Relaxed surfaces of Be3TeSe2 (P3m1)

Miller indices refer to the conventional cell with roughly a = 3.7 Å, c = 9.2 Å. A slab's termination, or an adsorbate's site, needn't be the most stable one. Unless it was free, the lattice is the bulk crystal's, which may come from another functional.

A (11-20) slab (18 Be, 12 Se and 6 Te atoms), relaxed in r2SCAN+rVV10:
36
Lattice="6.5194 0 0 0 9.2047 0 0 0 23.6699" pbc="T T F"
Te 3.222 2.448 6.712
Se 5.441 5.649 7.138
Se 1.107 8.528 7.164
Be 5.181 3.536 7.419
Be 3.02 0.232 7.626
Be 0.854 6.466 7.698
Be 2.276 3.296 8.816
Te 0.058 2.435 8.938
Be 0.055 0.002 9.006
Be 4.4 6.284 9.007
Se 2.255 5.521 9.063
Se 4.397 8.525 9.071
Te 3.307 2.44 10.834
Be 3.307 0 10.933
Be 5.507 3.345 10.898
Se 5.492 5.567 10.895
Be 1.146 6.257 10.933
Se 1.134 8.504 10.9
Be 0.048 0 12.737
Be 4.406 6.257 12.737
Te 0.047 2.44 12.836
Be 2.248 3.345 12.772
Se 2.232 5.567 12.775
Se 4.394 8.504 12.769
Se 5.514 5.521 14.607
Se 1.137 8.525 14.599
Be 3.315 0.002 14.664
Te 3.318 2.435 14.731
Be 1.141 6.284 14.663
Be 5.536 3.296 14.854
Be 6.28 0.232 16.044
Be 4.114 6.466 15.972
Be 1.921 3.536 16.251
Se 2.182 5.649 16.532
Se 4.366 8.528 16.506
Te 6.481 2.448 16.958

A (01-14) slab (18 Be, 12 Se and 6 Te atoms), relaxed in r2SCAN+rVV10 with the first 12 atoms held:
36
Lattice="3.764 0 0 0 15.9604 0 0 0 23.8954" pbc="T T F"
Be 1.882 8.168 10.89
Te 0 6.751 11.013
Se 0 12.11 10.958
Be 1.882 13.402 11.012
Se 0 1.392 11.067
Be 1.882 2.681 11.126
Be 0 10.831 12.77
Se 1.882 14.773 12.838
Be 0 0.105 12.891
Se 1.882 4.055 12.947
Te 1.882 9.414 12.893
Be 0 5.344 13.006
Te 0 1.021 6.934
Se 0 6.876 7.189
Se 0 12.138 7.277
Be 1.882 2.236 7.514
Be 1.882 7.845 7.739
Be 1.882 13.109 7.819
Be 0 5.495 8.928
Te 1.882 4.02 9.033
Se 1.882 9.539 9.104
Be 0 10.824 9.077
Be 0 0.042 9.206
Se 1.882 14.744 9.257
Se 0 1.487 14.663
Be 1.882 2.749 14.77
Se 0 6.671 14.827
Te 0 12.152 14.823
Be 1.882 13.625 14.809
Be 1.882 7.954 14.905
Be 0 0.017 16.223
Be 0 4.952 16.161
Be 0 10.233 16.239
Se 1.882 3.954 16.647
Se 1.882 9.225 16.726
Te 1.882 14.852 16.955

A (01-13) slab (15 Be, 10 Se and 5 Te atoms), relaxed in r2SCAN+rVV10 with the first 10 atoms held:
30
Lattice="3.764 0 0 -1.882 13.4297 0 0 0 24.8227" pbc="T T F"
Se 0 7.007 10.756
Be 1.882 8.279 10.99
Se 0 12.183 11.598
Be 0 0.022 11.837
Te 1.882 4.067 12.295
Be 0 5.487 12.371
Se 1.882 9.381 12.99
Be 0 10.653 13.224
Se 0 1.127 13.833
Be 1.882 2.395 14.071
Se 0 7.536 7.137
Te 0 12.413 7.467
Be 1.882 8.377 7.796
Be 0 0.098 8.223
Se 1.882 4.674 8.484
Be 0 5.862 8.658
Se 1.882 9.849 9.448
Be 0 11.082 9.53
Te 0 1.65 9.985
Be 1.882 3.147 9.979
Te 0 6.548 14.607
Be 1.882 8.028 14.79
Se 0 11.781 15.191
Be 1.882 13.004 15.433
Be 0 4.548 15.783
Se 1.882 3.474 16.157
Be 0 10.122 16.537
Te 1.882 8.907 17.111
Be 1.882 1.516 17.151
Se 0 0.506 17.499
